Relaxed structures from a DFT study of the Ru-rich antiphase boundary on (1 0 0) with displacement vector 1/2[1 -1 1] in CsCl-type RuAl

They can include metastable forms and reference structures, such as a clean host or a free molecule. Learned potentials proposed many of the starting structures, and made any amorphous part.

The faulted cell (Al12Ru14), relaxed in r2SCAN:
26
Lattice="2.983 0 -0.0001 0 2.983 0 -0.0009 -0.0005 39.0508" pbc="T T T"
Ru 0 0 0
Al 1.492 1.491 1.497
Ru 0 0 2.992
Al 1.492 1.491 4.465
Ru 0 0 5.972
Al 1.492 1.491 7.371
Ru 0 0 8.983
Ru 1.492 1.491 10.543
Al 0 0 12.155
Ru 1.491 1.491 13.554
Al -0.001 0 15.06
Ru 1.491 1.491 16.534
Al 2.982 0 18.029
Ru 1.491 1.491 19.525
Al 2.982 -0.001 21.022
Ru 1.49 1.491 22.517
Al 2.982 2.982 23.99
Ru 1.49 1.491 25.497
Al 2.981 2.982 26.896
Ru 1.49 1.491 28.508
Ru 2.981 2.982 30.067
Al 1.489 1.491 31.68
Ru 2.981 2.982 33.079
Al 1.49 1.491 34.585
Ru 2.981 2.982 36.059
Al 1.49 1.49 37.554
